Relaxed point defects in GeAs2SIn4 (I-4)

Each is one defect in a periodic cell, named by the atoms that it adds and removes. Nearby atoms may have rearranged, and its site needn't be the most stable one. Unless it was free, the lattice is the bulk crystal's, which may come from another functional.

In in place of one Ge atom (As12Ge5In25S6, charge +4, atomic moments summing to 0.5 μB), relaxed in r2SCAN+rVV10:
48
Lattice="3.047 -9.1409 -5.9882 3.047 9.1409 -5.9882 9.1409 -3.047 5.9882" pbc="T T T"
S 9.18 -0.027 -8.963
As 6.164 -3.04 -8.917
As 6.015 3.001 -8.889
In 4.547 -4.545 -7.42
In 7.641 -1.479 -7.384
In 4.511 1.483 -7.309
As 6.093 -6.188 -6.084
Ge 9.064 -3.105 -6.013
Ge 3.037 3.078 -5.967
Ge 9.093 3.057 -5.976
As 6.089 -0.021 -5.923
As 12.11 -0.018 -5.883
As 6.076 6.136 -5.94
In 7.597 -4.622 -4.531
In 4.574 -1.618 -4.527
In 10.528 -1.635 -4.512
In 7.619 1.55 -4.512
In 4.542 4.549 -4.525
In 4.805 -7.372 -4.218
In 13.487 -4.701 -4.128
As 3.089 0.017 -3.062
As 9.161 -6.109 -3.011
S 6.097 -3.093 -3.002
As 9.128 0.001 -3.02
S 6.081 3.059 -3.006
S 12.096 -3.012 -2.896
In 10.342 -10.203 -1.819
In 1.614 -1.563 -1.623
In 10.758 1.433 -1.555
In 4.584 -4.549 -1.452
In 7.629 -1.556 -1.508
In 4.661 1.432 -1.506
In 7.536 4.599 -1.475
In 7.605 -7.548 -1.442
In 10.635 -4.619 -1.412
In 11.222 5.419 -0.717
As 9.25 3.102 -0.131
Ge 12.193 -6.096 -0.022
As 9.151 -3.044 -0.012
Ge 6.206 -0.001 -0.048
In 10.779 -7.656 1.407
In 7.714 -4.684 1.372
In 10.696 -1.517 1.413
In 4.65 -1.448 1.402
In 7.639 1.581 1.395
S 9.214 -6.184 2.909
S 9.179 0.044 2.942
As 6.218 -3.142 2.979

In in place of one As atom (As11Ge6In25S6, charge +2), relaxed in r2SCAN+rVV10:
48
Lattice="3.047 -9.1409 -5.9882 3.047 9.1409 -5.9882 9.1409 -3.047 5.9882" pbc="T T T"
As 6.048 -3.14 -9.23
In 7.62 -1.587 -7.872
In 4.486 1.564 -7.869
In 4.646 -4.508 -7.472
Ge 3.27 -2.811 -6.069
As 6.156 -6.008 -5.964
Ge 15.18 -3.011 -5.983
Ge 8.991 -2.813 -5.996
In 6.031 -0.013 -6.047
Ge 3.133 2.793 -5.973
As 6.082 6.046 -5.984
Ge 8.966 2.799 -5.949
In 10.654 -1.324 -4.674
In 4.588 -7.608 -4.638
In 13.641 -4.538 -4.627
In 4.613 4.405 -4.6
In 7.648 -4.439 -4.481
In 4.529 -1.549 -4.115
In 7.611 1.424 -4.146
As 3.072 -6.012 -3.168
S 12.037 -3.018 -3.189
S 6.147 -9.116 -3.133
As 9.155 -6.026 -2.999
S 12.191 2.991 -2.969
As 9.133 6.103 -2.979
S 6.098 3.101 -2.879
S 6.1 -3.132 -2.807
As 9.24 -0.109 -2.816
As 2.983 0.04 -2.762
In 10.732 -10.637 -1.519
In 7.584 -7.567 -1.513
In 10.687 -4.512 -1.461
In 4.514 -4.711 -1.386
In 1.414 -1.559 -1.355
In 10.783 1.448 -1.37
In 7.539 4.73 -1.4
In 7.655 -1.606 -1.309
In 4.637 1.548 -1.347
As 9.255 -8.993 -0.096
As 9.085 3.03 -0.058
Ge 6.147 -0.009 0.012
As 9.071 -3.233 0.152
In 10.789 -7.381 1.358
In 4.634 -1.548 1.395
In 7.429 -4.785 1.544
In 10.653 -1.637 1.519
In 7.601 1.512 1.491
S 9.214 0.045 2.987

In in place of one As atom (As11Ge6In25S6, charge +4), relaxed in r2SCAN+rVV10:
48
Lattice="3.047 -9.1409 -5.9882 3.047 9.1409 -5.9882 9.1409 -3.047 5.9882" pbc="T T T"
As 6.016 -2.995 -9.077
In 7.985 -1.749 -7.777
In 4.482 1.765 -7.633
In 4.652 -4.674 -7.499
In 5.134 -1.043 -6.942
Ge 3.146 -3.021 -6.159
Ge 9.069 2.959 -6.088
As 6.167 -6.114 -5.99
As 6.055 6.122 -5.954
Ge 3.031 2.954 -5.87
Ge 9.107 -2.964 -5.84
In 13.64 -4.464 -4.651
In 4.568 -7.64 -4.607
In 10.682 -1.339 -4.608
In 7.574 -4.533 -4.485
In 4.598 4.502 -4.548
In 7.863 1.723 -4.22
In 4.186 -1.835 -4.069
S 6.151 -9.101 -3.095
As 3.119 -6.024 -3.092
S 12.125 -2.975 -3.067
As 9.16 -6.056 -3.038
S 12.194 3.023 -2.999
As 9.118 6.097 -2.978
S 6.068 -3.079 -2.897
As 9.185 -0.056 -2.879
As 3.004 0.072 -2.855
S 6.097 3.103 -2.919
In 10.715 -10.654 -1.541
In 7.633 -7.575 -1.523
In 10.628 -4.521 -1.506
In 4.505 -4.581 -1.379
In 7.626 -1.565 -1.364
In 1.422 -1.528 -1.4
In 4.71 1.497 -1.391
In 10.753 1.5 -1.402
In 7.579 4.676 -1.39
As 9.222 -9.053 -0.101
Ge 12.153 -12.127 -0.033
Ge 6.166 -0.022 0.031
As 9.122 3.044 -0.036
As 9.073 -3.186 0.075
In 10.686 -7.532 1.442
In 4.647 -1.521 1.421
In 7.467 -4.704 1.513
In 10.597 -1.615 1.477
In 7.622 1.524 1.457
S 9.175 0.018 2.956

In in place of one As atom (As11Ge6In25S6, charge -2), loosely relaxed in r2SCAN+rVV10:
48
Lattice="3.047 -9.1409 -5.9882 3.047 9.1409 -5.9882 9.1409 -3.047 5.9882" pbc="T T T"
As 6.058 -3.051 -8.99
S 9.143 -0.054 -8.983
In 4.518 -4.538 -7.408
In 7.608 -1.561 -7.441
In 4.548 1.462 -7.437
As 6.143 -6.122 -6.078
Ge 9.138 -3.056 -6.005
Ge 3.038 2.964 -5.954
As 6.073 -0.075 -5.917
As 6.112 6.125 -5.911
In 7.636 -4.571 -4.563
In 13.752 -4.507 -4.565
In 10.636 -1.507 -4.583
In 7.665 1.538 -4.578
In 4.525 4.546 -4.55
In 4.619 -7.635 -4.537
In 4.528 -1.623 -4.511
In 3.057 -6.092 -2.985
As 9.112 -6.092 -2.995
S 6.187 -3.025 -2.972
S 12.132 -3.049 -3.044
As 3.061 -0.027 -2.986
As 9.173 0.026 -3.001
S 6.146 3.062 -3.029
S 12.152 3.071 -2.961
In 7.507 -7.575 -1.487
In 10.693 -4.568 -1.492
In 4.607 -4.503 -1.455
In 4.649 1.503 -1.515
In 7.619 4.596 -1.459
In 10.672 -10.679 -1.418
In 1.512 -1.532 -1.433
In 7.651 -1.484 -1.444
In 10.729 1.481 -1.423
As 9.079 -9.099 -0.085
Ge 12.1 -6.103 -0.001
Ge 6.086 -6.03 0.002
As 9.151 -3.059 0.018
Ge 0.056 0.024 -0.026
Ge 6.096 -0.015 -0.01
As 9.152 3.039 0.004
In 7.567 1.519 1.45
In 10.589 -7.607 1.479
In 7.604 -4.607 1.481
In 4.608 -1.496 1.5
In 10.656 -1.504 1.52
As 6.123 -3.04 3.005
S 9.084 0.021 3.018

In in place of one As atom (As11Ge6In25S6, charge +1, atomic moments summing to 0.6 μB), relaxed in r2SCAN+rVV10:
48
Lattice="3.047 -9.1409 -5.9882 3.047 9.1409 -5.9882 9.1409 -3.047 5.9882" pbc="T T T"
As 6.046 -3.126 -9.16
In 7.592 -1.513 -7.809
In 4.537 1.5 -7.799
In 4.59 -4.51 -7.443
As 6.136 -6.038 -5.989
Ge 15.182 -3.023 -5.97
Ge 3.131 -2.94 -6.004
Ge 8.98 -2.874 -6.017
Ge 3.168 2.835 -5.966
As 6.091 6.056 -5.974
In 6.061 -0.01 -5.925
Ge 9.083 2.927 -5.939
In 4.568 -7.6 -4.62
In 13.654 -4.555 -4.601
In 10.606 -1.408 -4.647
In 4.612 4.446 -4.561
In 7.627 -4.477 -4.496
In 7.669 1.521 -4.268
In 4.499 -1.579 -4.245
S 6.15 -9.105 -3.121
As 3.067 -6.025 -3.117
S 12.053 -3.04 -3.15
As 9.154 -6.037 -3.001
S 12.187 3.004 -2.959
S 6.094 -3.115 -2.853
As 9.228 -0.054 -2.871
S 6.109 3.102 -2.889
As 2.983 -0.003 -2.815
In 10.723 -10.656 -1.506
In 7.589 -7.564 -1.498
In 4.557 -4.678 -1.39
In 10.688 -4.546 -1.446
In 1.429 -1.551 -1.355
In 7.643 -1.558 -1.378
In 10.785 1.435 -1.386
In 4.616 1.522 -1.395
In 7.556 4.707 -1.413
As 9.186 -9.08 -0.081
As 9.104 3.022 -0.055
Ge 6.138 -0.001 -0.005
As 9.118 -3.131 0.094
In 10.693 -7.493 1.383
In 4.638 -1.532 1.397
In 7.53 -4.68 1.507
In 10.69 -1.591 1.516
In 7.593 1.513 1.479
As 6.095 -3.034 3.002
S 9.193 0.034 2.983

In in place of one As atom (As11Ge6In25S6, charge -1, atomic moments summing to 0.6 μB), loosely relaxed in r2SCAN+rVV10:
48
Lattice="3.047 -9.1409 -5.9882 3.047 9.1409 -5.9882 9.1409 -3.047 5.9882" pbc="T T T"
As 6.061 -3.08 -8.994
S 9.188 -0.094 -8.949
In 4.434 1.439 -7.526
In 4.534 -4.581 -7.413
In 7.598 -1.584 -7.441
Ge 3.088 -9.09 -5.964
As 6.147 -6.138 -6.04
Ge 9.132 -3.066 -6.006
As 6.057 -0.017 -6.009
As 6.1 6.137 -5.935
In 7.652 -4.58 -4.55
In 13.75 -4.537 -4.562
In 10.622 -1.53 -4.577
In 7.635 1.557 -4.595
In 4.542 4.536 -4.562
In 4.693 -7.7 -4.482
In 4.547 -1.568 -4.544
In 3.09 -6.106 -2.988
As 9.108 -6.127 -2.985
S 12.085 -3.13 -3.036
S 6.21 -2.97 -3.01
As 3.07 -0.018 -2.988
As 9.165 0.044 -3.034
S 6.131 3.059 -3.023
S 12.117 3.121 -2.944
In 4.633 -4.406 -1.519
In 7.678 -1.463 -1.451
In 4.654 1.497 -1.497
In 7.613 4.594 -1.461
In 10.69 -10.649 -1.405
In 7.525 -7.59 -1.447
In 10.661 -4.648 -1.44
In 1.501 -1.478 -1.42
In 10.697 1.494 -1.431
As 9.108 -9.093 -0.007
Ge 12.153 -6.148 0.037
Ge 6.042 -6.019 -0.046
As 9.155 -3.065 0.012
Ge 12.18 -0.059 0
Ge 6.111 -0.021 -0.011
As 9.137 3.038 0.005
In 7.558 -4.576 1.453
In 4.632 -1.514 1.485
In 10.681 -1.519 1.493
In 7.577 1.504 1.457
In 10.547 -7.527 1.557
As 6.129 -3.025 3.032
S 9.117 0.003 3.003

In in place of one S atom (As12Ge6In25S5, charge +1), relaxed in r2SCAN+rVV10:
48
Lattice="3.047 -9.1409 -5.9882 3.047 9.1409 -5.9882 9.1409 -3.047 5.9882" pbc="T T T"
S 9.137 0.013 -8.971
As 6.033 3.049 -8.967
As 6.077 -3.027 -8.904
In 4.496 -4.556 -7.432
In 7.714 -1.582 -7.426
In 4.568 1.51 -7.41
As 5.988 -6.154 -5.986
Ge 9.198 -3.166 -6.048
Ge 15.215 -3.062 -5.978
As 6.126 -0.041 -5.97
As 12.184 -0.023 -5.967
As 6.072 6.028 -5.915
In 7.867 1.411 -4.681
In 7.628 -4.638 -4.601
In 10.689 -1.655 -4.565
In 4.534 -1.595 -4.57
In 4.311 4.589 -4.587
In 4.48 -7.656 -4.477
In 13.749 -4.523 -4.46
S 6.074 -3.108 -3.065
As 9.132 -6.122 -3.022
As 2.876 -0.192 -3.043
As 9.153 -0.103 -3.012
S 12.091 3.007 -2.975
S 12.192 -3.065 -2.946
In 6.163 3.03 -2.866
In 4.276 1.423 -1.599
In 7.909 4.702 -1.56
In 7.628 -7.632 -1.464
In 4.549 -4.594 -1.486
In 10.644 -4.599 -1.477
In 7.502 -1.537 -1.51
In 10.614 1.463 -1.458
In 10.789 -10.576 -1.443
In 1.405 -1.618 -1.399
Ge 6.144 -6.028 -0.064
As 9.082 -3.05 -0.064
Ge 6.021 0.079 -0.146
Ge 12.12 -6.107 -0.015
Ge 12.115 -0.09 -0.024
As 9.21 3.08 0.044
In 10.613 -1.563 1.443
In 4.557 -1.43 1.398
In 7.563 1.526 1.365
In 10.635 -7.584 1.482
In 7.593 -4.553 1.467
As 6.239 -2.831 2.936
S 9.145 0.047 2.919

In in place of one S atom (As12Ge6In25S5, charge +3), relaxed in r2SCAN+rVV10:
48
Lattice="3.047 -9.1409 -5.9882 3.047 9.1409 -5.9882 9.1409 -3.047 5.9882" pbc="T T T"
As 6.055 -2.986 -8.944
In 7.725 -1.534 -7.514
In 4.575 1.515 -7.514
In 4.521 -4.536 -7.433
As 6.087 -0.036 -5.957
As 12.184 -0.006 -5.992
As 6.045 -6.052 -5.948
Ge 9.074 -3.049 -5.946
In 4.284 4.906 -4.819
In 8.003 1.304 -4.705
In 10.715 -1.602 -4.552
In 4.523 -7.639 -4.534
In 7.628 -4.587 -4.48
In 13.742 -4.499 -4.534
In 4.537 -1.625 -4.495
In 5.115 2.058 -4.011
S 6.105 -9.093 -2.995
As 3.018 -6.102 -3.029
As 9.16 -6.066 -2.962
S 6.081 -3.088 -2.969
S 12.196 -3.068 -2.987
As 3.026 0.007 -2.998
S 12.172 3.009 -2.99
As 9.204 -0.14 -2.941
In 10.724 -10.607 -1.468
In 4.541 -4.635 -1.491
In 1.443 -1.517 -1.459
In 10.677 1.506 -1.499
In 7.63 -7.585 -1.445
In 10.701 -4.567 -1.43
In 7.565 -1.592 -1.442
In 4.42 1.331 -1.165
In 7.841 4.829 -1.236
As 3.106 -2.987 -0.056
Ge 12.164 -6.095 0.002
Ge 6.127 -6.019 -0.033
As 9.136 -3.07 0.024
Ge 12.167 -0.084 -0.017
Ge 6.184 -0.025 0.038
As 9.2 3.014 0.026
In 10.664 -7.602 1.438
In 7.612 -4.593 1.502
In 4.59 -1.457 1.495
In 10.588 -1.489 1.492
In 7.587 1.564 1.484
As 6.148 -2.981 2.985
S 9.144 0.062 2.99
Ge 9.128 -3.014 5.958

In in place of one S atom (As12Ge6In25S5, charge -1), relaxed in r2SCAN+rVV10:
48
Lattice="3.047 -9.1409 -5.9882 3.047 9.1409 -5.9882 9.1409 -3.047 5.9882" pbc="T T T"
Ge 6.114 -0.024 -11.878
As 6.228 -3.206 -8.99
S 9.167 -0.009 -8.927
As 6.021 3.093 -8.886
In 4.578 -4.548 -7.412
In 7.741 -1.676 -7.446
In 4.483 1.483 -7.443
As 6.095 -0.102 -6.132
Ge 9.271 -3.091 -5.949
As 12.201 0 -5.933
As 5.972 -6.119 -5.829
In 7.592 1.605 -4.844
In 4.511 4.462 -4.806
In 7.651 -4.552 -4.566
In 4.529 -1.495 -4.54
In 10.591 -1.482 -4.47
In 4.473 -7.637 -4.369
In 13.83 -4.597 -4.395
As 9.206 -6.107 -3.065
S 6.101 -3 -3.052
As 8.983 0.131 -3.076
S 12.166 -3.075 -3.01
As 2.992 -0.006 -2.976
S 12.15 3.073 -3.001
In 6.126 3.046 -2.933
In 7.715 -7.602 -1.509
In 10.655 -4.583 -1.468
In 4.631 -4.529 -1.478
In 1.467 -1.486 -1.458
In 7.534 -1.424 -1.474
In 10.576 1.553 -1.537
In 10.755 -10.665 -1.369
In 4.437 1.585 -1.408
In 7.783 4.528 -1.39
Ge 6.195 -6.068 -0.133
As 9.1 -3.01 -0.05
Ge 12.033 -0.047 -0.133
Ge 12.184 -6.061 -0.014
As 3.069 -3.007 -0.018
Ge 5.96 -0.008 0.002
As 9.258 3.027 0.164
In 7.567 -4.549 1.437
In 7.607 1.423 1.402
In 10.697 -7.563 1.477
In 10.651 -1.515 1.463
In 4.625 -1.549 1.56
S 9.162 -0.002 3.033
As 6.209 -3.019 3.091

In in place of one S atom (As12Ge6In25S5, charge -3), relaxed in r2SCAN+rVV10:
48
Lattice="3.047 -9.1409 -5.9882 3.047 9.1409 -5.9882 9.1409 -3.047 5.9882" pbc="T T T"
As 6.044 -3.043 -9.014
S 9.157 -0.035 -8.987
As 6.012 3.046 -8.92
In 7.705 -1.695 -7.489
In 4.58 -4.559 -7.422
In 4.506 1.507 -7.36
As 6.131 -0.131 -6.128
Ge 9.27 -3.097 -5.998
Ge 15.218 -3.065 -5.969
Ge 9.13 2.938 -6.047
As 6.018 -6.143 -5.885
In 7.639 -4.523 -4.592
In 4.533 -1.513 -4.565
In 7.547 1.461 -4.592
In 4.529 4.624 -4.59
In 13.711 -4.523 -4.465
In 10.637 -1.543 -4.515
In 4.47 -7.649 -4.447
As 9.198 -6.094 -3.091
As 9.089 -0.055 -3.076
In 6.036 3.039 -3.064
S 6.057 -3.055 -3.019
S 12.154 -3.042 -2.953
As 2.998 0.02 -3.037
S 12.12 3.039 -3.045
As 9.195 6.042 -2.908
In 1.446 -1.463 -1.559
In 10.581 1.469 -1.559
In 10.724 -10.67 -1.46
In 7.652 -7.565 -1.542
In 10.648 -4.614 -1.453
In 7.545 -1.473 -1.465
In 4.573 -4.598 -1.419
In 4.535 1.519 -1.437
In 7.658 4.429 -1.435
As 3.001 -2.965 -0.102
Ge 12.153 0.106 -0.09
As 9.131 -9.148 -0.022
Ge 12.169 -6.11 0.001
As 9.109 -3.042 -0.02
Ge 5.976 -0.064 0.029
As 9.231 3.002 0.089
In 7.517 -4.603 1.392
In 10.717 -1.452 1.376
In 7.609 1.428 1.378
In 10.66 -7.611 1.461
In 4.607 -1.629 1.516
S 9.171 0.002 2.998

In in place of one S atom (As12Ge6In25S5, charge -2, atomic moments summing to 0.6 μB), relaxed in r2SCAN+rVV10:
48
Lattice="3.047 -9.1409 -5.9882 3.047 9.1409 -5.9882 9.1409 -3.047 5.9882" pbc="T T T"
Ge 6.107 -0.012 -11.906
As 6.146 -3.112 -8.991
S 9.175 -0.016 -8.948
As 6.03 3.08 -8.897
In 7.728 -1.671 -7.455
In 4.581 -4.545 -7.41
In 4.497 1.514 -7.396
As 6.114 -0.1 -6.121
Ge 9.277 -3.08 -5.965
As 12.202 0.005 -5.965
As 6.001 -6.125 -5.858
In 7.59 1.538 -4.712
In 4.535 4.543 -4.685
In 7.65 -4.531 -4.581
In 4.535 -1.497 -4.55
In 10.626 -1.503 -4.485
In 4.484 -7.637 -4.398
In 13.781 -4.553 -4.42
As 9.204 -6.092 -3.075
As 9.052 0.04 -3.063
S 6.085 -3.022 -3.032
S 12.169 -3.046 -2.977
As 2.994 0.009 -3.005
In 6.09 3.048 -2.989
S 12.145 3.062 -3.009
As 9.24 6.087 -2.886
In 7.693 -7.577 -1.517
In 10.656 -4.588 -1.46
In 1.469 -1.468 -1.491
In 7.54 -1.44 -1.461
In 10.584 1.525 -1.532
In 10.756 -10.657 -1.403
In 4.614 -4.553 -1.439
In 4.486 1.551 -1.422
In 7.723 4.491 -1.405
Ge 6.152 -6.123 -0.086
Ge 12.097 0.041 -0.096
Ge 12.178 -6.076 -0.004
As 3.046 -2.978 -0.049
As 9.108 -3.02 -0.034
Ge 5.965 -0.03 0.022
As 9.247 3.029 0.138
In 7.555 -4.569 1.43
In 10.685 -1.479 1.424
In 7.608 1.432 1.391
In 10.688 -7.576 1.479
In 4.632 -1.59 1.551
S 9.17 0.011 3.019

Ge in place of one In atom (As12Ge7In23S6, charge -1), loosely relaxed in r2SCAN+rVV10:
48
Lattice="3.047 -9.1409 -5.9882 3.047 9.1409 -5.9882 9.1409 -3.047 5.9882" pbc="T T T"
As 6.091 -3.055 -8.957
S 9.331 -0.291 -8.931
In 4.589 1.589 -7.5
In 4.503 -4.568 -7.438
In 7.702 -1.622 -7.422
As 6.131 0.004 -6.049
As 12.203 0.008 -5.951
Ge 3.076 3.051 -6.006
As 5.938 -6.178 -5.944
Ge 9.12 -3.133 -5.909
Ge 3.247 -8.884 -5.771
In 4.545 -1.53 -4.604
In 7.642 1.572 -4.56
In 7.558 -4.646 -4.531
In 13.851 -4.449 -4.528
In 10.636 -1.548 -4.542
In 4.551 4.563 -4.515
Ge 4.691 -7.549 -4.191
As 2.944 -6.01 -3.151
As 9.104 -6.142 -2.981
S 6.066 -3.04 -3.026
S 12.195 -3.026 -2.996
As 3.052 -0.002 -3.023
As 9.156 0.036 -3.015
S 6.091 3.038 -2.97
S 12.132 3.196 -2.899
As 9.244 6.041 -2.917
In 7.564 -7.715 -1.475
In 4.511 -4.626 -1.525
In 10.666 -4.579 -1.499
In 7.589 -1.476 -1.502
In 10.767 -10.673 -1.373
In 4.531 1.499 -1.422
In 10.691 1.527 -1.434
In 7.614 4.58 -1.42
In 1.539 -1.374 -1.318
Ge 6.087 -6.096 -0.083
Ge 12.129 -6.091 -0.019
As 3.078 -3.055 0.018
As 9.123 -3.036 -0.035
Ge 6.096 0.001 -0.014
As 9.21 3.091 0.058
In 7.578 -4.597 1.423
In 10.695 -1.503 1.422
In 7.601 1.528 1.436
In 10.541 -7.442 1.52
In 4.736 -1.614 1.485
S 9.134 -0.006 2.965

As in place of one In atom (As13Ge6In23S6, charge +1, atomic moments summing to 0.6 μB), loosely relaxed in r2SCAN+rVV10:
48
Lattice="3.047 -9.1409 -5.9882 3.047 9.1409 -5.9882 9.1409 -3.047 5.9882" pbc="T T T"
As 6.138 -3.065 -8.99
S 9.283 -0.256 -8.911
In 4.437 -4.469 -7.534
In 4.601 1.504 -7.502
In 7.704 -1.632 -7.41
Ge 3.114 3.046 -6.057
As 5.892 -6.08 -5.971
As 6.141 -0.025 -6.032
Ge 3.108 -8.942 -5.921
Ge 9.097 -3.18 -5.925
As 12.146 -0.043 -5.927
In 4.558 -1.517 -4.569
As 4.525 -7.506 -4.506
In 7.568 -4.648 -4.465
In 13.816 -4.475 -4.489
In 10.578 -1.608 -4.512
In 7.61 1.561 -4.531
In 4.581 4.53 -4.545
As 3.04 -6.08 -3.14
As 9.102 -6.168 -2.955
S 12.18 -3.062 -2.988
S 6.085 -3.017 -3.017
As 3.047 0.023 -3.033
As 9.154 0.037 -3.011
S 6.072 3.036 -2.947
As 9.233 6.016 -2.949
In 10.67 -10.589 -1.491
In 7.542 -7.726 -1.47
In 4.612 -4.6 -1.517
In 10.606 -4.557 -1.484
In 7.573 -1.429 -1.487
In 10.719 1.516 -1.468
In 1.571 -1.412 -1.384
In 4.513 1.494 -1.417
In 7.626 4.563 -1.416
Ge 6.09 -6.124 -0.034
Ge 12.14 -6.03 -0.021
As 3.092 -3.067 -0.008
As 9.093 -3.007 -0.027
Ge 6.073 0.026 0.018
As 9.245 3.084 0.032
In 10.6 -7.512 1.402
In 7.622 -4.626 1.428
In 10.715 -1.5 1.376
In 7.608 1.56 1.414
In 4.701 -1.588 1.495
S 9.144 0.004 2.93
S 9.18 -6.023 3.043

As in place of one Ge atom (As13Ge5In24S6, charge -1), relaxed in r2SCAN+rVV10:
48
Lattice="3.047 -9.1409 -5.9882 3.047 9.1409 -5.9882 9.1409 -3.047 5.9882" pbc="T T T"
As 6.2 -2.975 -8.918
S 9.309 -0.064 -8.826
In 4.636 1.658 -7.473
In 4.618 -4.491 -7.412
In 7.755 -1.492 -7.335
As 6.095 0.032 -5.974
As 5.926 -6.193 -5.935
Ge 9.123 -3.136 -5.915
As 12.24 -0.005 -5.922
In 4.402 -8.277 -4.725
In 7.534 -4.648 -4.542
In 10.656 -1.588 -4.533
In 4.529 -1.512 -4.534
In 7.648 1.558 -4.512
In 4.527 4.591 -4.549
In 13.735 -4.601 -4.442
As 3.182 -6.216 -3.149
As 9.122 -6.087 -2.963
S 6.081 -3.03 -3.005
S 12.248 -3.024 -2.967
As 9.17 0 -2.999
As 3.055 0.063 -2.974
S 6.102 3.111 -3.01
In 10.663 -10.554 -1.539
In 4.551 -4.625 -1.526
In 10.677 -4.56 -1.451
In 7.579 -1.47 -1.465
In 10.687 1.547 -1.458
In 7.64 4.634 -1.455
In 7.633 -7.588 -1.365
In 1.52 -1.441 -1.445
In 4.571 1.644 -1.438
As 11.314 5.34 -0.839
Ge 6.025 0.026 -0.059
Ge 6.074 -6.058 0.012
Ge 12.181 -6.072 -0.011
As 3.015 -3.029 -0.047
As 9.108 -3.036 0.003
Ge 12.19 0.021 -0.02
As 9.087 3.003 0.042
In 4.539 -1.476 1.41
In 10.689 -1.498 1.429
In 10.774 -7.627 1.501
In 7.581 -4.589 1.499
In 7.512 1.482 1.454
S 9.173 -6.161 2.919
As 6.04 -2.969 2.92
S 9.18 0.056 2.977

As in place of one Ge atom (As13Ge5In24S6, charge -3), loosely relaxed in r2SCAN+rVV10:
48
Lattice="3.047 -9.1409 -5.9882 3.047 9.1409 -5.9882 9.1409 -3.047 5.9882" pbc="T T T"
As 6.149 -2.915 -9.102
S 9.177 0.057 -8.641
In 4.638 -4.404 -7.512
In 4.589 1.566 -7.461
In 7.669 -1.618 -7.351
As 5.871 -6.163 -5.975
Ge 3.071 3.045 -5.976
As 12.299 -0.169 -5.874
As 6.112 -0.007 -5.945
Ge 9.066 -3.176 -5.847
In 4.518 -8.397 -4.812
In 14.078 -3.982 -4.672
In 7.491 -4.7 -4.48
In 4.529 -1.545 -4.539
In 7.689 1.542 -4.505
In 4.561 4.584 -4.536
In 10.588 -1.628 -4.424
As 8.66 6.319 -3.219
As 3.318 -6.417 -3.079
S 12.39 2.657 -3.133
As 3.104 0.07 -2.999
S 6.116 3.101 -3.014
As 9.086 -6.148 -2.909
S 6.048 -3.072 -2.945
S 12.123 -3.056 -2.873
As 9.127 -0.011 -2.899
In 10.436 -10.587 -1.812
In 1.584 -1.591 -1.633
As 11.371 5.321 -1.518
In 4.651 -4.79 -1.438
In 10.581 -4.561 -1.378
In 7.511 -1.495 -1.371
In 10.733 1.557 -1.425
In 4.574 1.666 -1.441
In 7.61 4.67 -1.434
In 7.693 -7.615 -1.163
As 3.045 -3.103 -0.131
Ge 12.158 -6.111 -0.013
Ge 6.034 0.123 0.023
As 9.034 -3.057 0.118
As 9.287 3.241 0.053
Ge 6.253 -5.979 0.256
In 4.195 -1.194 1.325
In 10.668 -1.496 1.446
In 7.631 1.678 1.38
In 10.969 -7.865 1.494
In 7.631 -4.442 1.914
S 9.132 0.102 2.939

As in place of one Ge atom (As13Ge5In24S6, charge -2, atomic moments summing to 0.6 μB), relaxed in r2SCAN+rVV10:
48
Lattice="3.047 -9.1409 -5.9882 3.047 9.1409 -5.9882 9.1409 -3.047 5.9882" pbc="T T T"
As 6.16 -2.962 -9.048
S 9.148 0.081 -8.786
In 4.616 -4.485 -7.495
In 7.698 -1.572 -7.383
In 4.57 1.59 -7.442
As 5.849 -6.259 -5.965
As 6.127 0.013 -5.979
Ge 3.049 3.052 -5.964
Ge 9.049 -3.161 -5.866
As 12.259 -0.119 -5.903
In 14.094 -4.181 -4.685
In 4.234 -8.193 -4.613
In 4.569 -1.557 -4.576
In 7.469 -4.716 -4.518
In 10.613 -1.64 -4.452
In 7.686 1.541 -4.505
In 4.561 4.574 -4.536
As 3.109 0.034 -3.051
S 12.364 2.694 -3.108
As 8.743 6.289 -3.144
As 3.232 -6.228 -2.976
S 6.061 -3.071 -2.961
S 12.229 -3.054 -2.958
S 6.098 3.082 -3.003
As 9.101 -6.12 -2.943
As 9.138 -0.034 -2.925
In 10.493 -10.575 -1.74
In 1.615 -1.631 -1.685
In 4.558 1.604 -1.463
In 4.663 -4.666 -1.36
In 10.636 -4.549 -1.432
In 7.551 -1.527 -1.385
In 10.7 1.53 -1.423
In 7.587 4.648 -1.423
As 11.432 5.338 -1.415
In 7.651 -7.574 -1.241
Ge 12.184 -6.103 -0.047
As 3.032 -3.017 -0.046
Ge 6.064 0.097 -0.023
As 9.057 -3.096 0.109
As 9.251 3.194 0.053
Ge 6.242 -5.97 0.262
In 10.915 -7.794 1.449
In 10.662 -1.51 1.432
In 4.345 -1.234 1.384
In 7.605 1.637 1.384
In 7.658 -4.473 1.936
S 9.124 0.077 2.929

S in place of one In atom (As12Ge6In23S7, charge +1), relaxed in r2SCAN+rVV10:
48
Lattice="3.047 -9.1409 -5.9882 3.047 9.1409 -5.9882 9.1409 -3.047 5.9882" pbc="T T T"
As 6.148 -3.085 -8.967
S 9.242 -0.269 -8.939
In 4.42 -4.485 -7.531
In 4.626 1.423 -7.5
In 7.756 -1.656 -7.419
Ge 3.173 3.046 -6.096
As 6.176 -0.071 -6.024
Ge 3.113 -8.893 -5.926
As 5.827 -6.085 -5.941
Ge 9.087 -3.244 -5.915
As 12.122 -0.065 -5.947
S 4.371 -7.338 -4.591
In 4.554 -1.544 -4.579
In 10.555 -1.623 -4.516
In 7.6 1.574 -4.53
In 4.596 4.538 -4.542
In 7.547 -4.68 -4.415
In 13.861 -4.463 -4.446
As 2.993 -6.066 -3.164
As 3.056 0.042 -3.062
S 12.175 -3.072 -2.993
S 6.086 -3.006 -3.006
As 9.16 0.052 -3.015
As 9.092 -6.188 -2.922
S 6.064 3.033 -2.932
As 9.227 6.012 -2.948
In 10.675 -10.596 -1.497
In 7.495 -7.787 -1.483
In 4.642 -4.613 -1.513
In 10.596 -4.553 -1.47
In 7.571 -1.399 -1.482
In 10.756 1.521 -1.485
In 1.644 -1.37 -1.35
In 4.513 1.455 -1.4
In 7.65 4.542 -1.404
Ge 6.105 -6.141 -0.043
Ge 12.118 -6.037 -0.034
As 3.12 -3.07 -0.014
As 9.084 -2.989 -0.035
As 9.303 3.093 0.038
Ge 6.087 0.038 0.053
In 10.724 -1.48 1.338
In 10.548 -7.502 1.38
In 7.621 -4.618 1.422
In 7.626 1.6 1.422
In 4.7 -1.578 1.53
S 9.148 0.003 2.909
S 9.193 -5.972 3.057
